Relaxed structures from a DFT study of a free-standing 1.84 nm thick (111) film of Al (Fm-3m); 8 atomic layers

They can include metastable forms, forms that only their symmetry keeps from distorting, and reference structures, such as a clean host or a free molecule. Many lattices were held, and may come from another functional.

A film (8 Al atoms), relaxed in PBEsol:
8
Lattice="2.8202 0 0 1.4101 2.4424 0 0 0 31.1" pbc="T T F"
Al 1.41 0.814 7.363
Al 0 0 9.72
Al 2.82 1.628 12.058
Al 1.41 0.814 14.396
Al 0 0 16.704
Al 2.82 1.628 19.042
Al 1.41 0.814 21.38
Al 0 0 23.737

A film (8 Al atoms), relaxed in r2SCAN:
8
Lattice="2.8202 0 0 1.4101 2.4424 0 0 0 31.1" pbc="T T F"
Al 1.41 0.814 7.447
Al 0 0 9.772
Al 2.82 1.628 12.073
Al 1.41 0.814 14.39
Al 0 0 16.71
Al 2.82 1.628 19.027
Al 1.41 0.814 21.328
Al 0 0 23.653
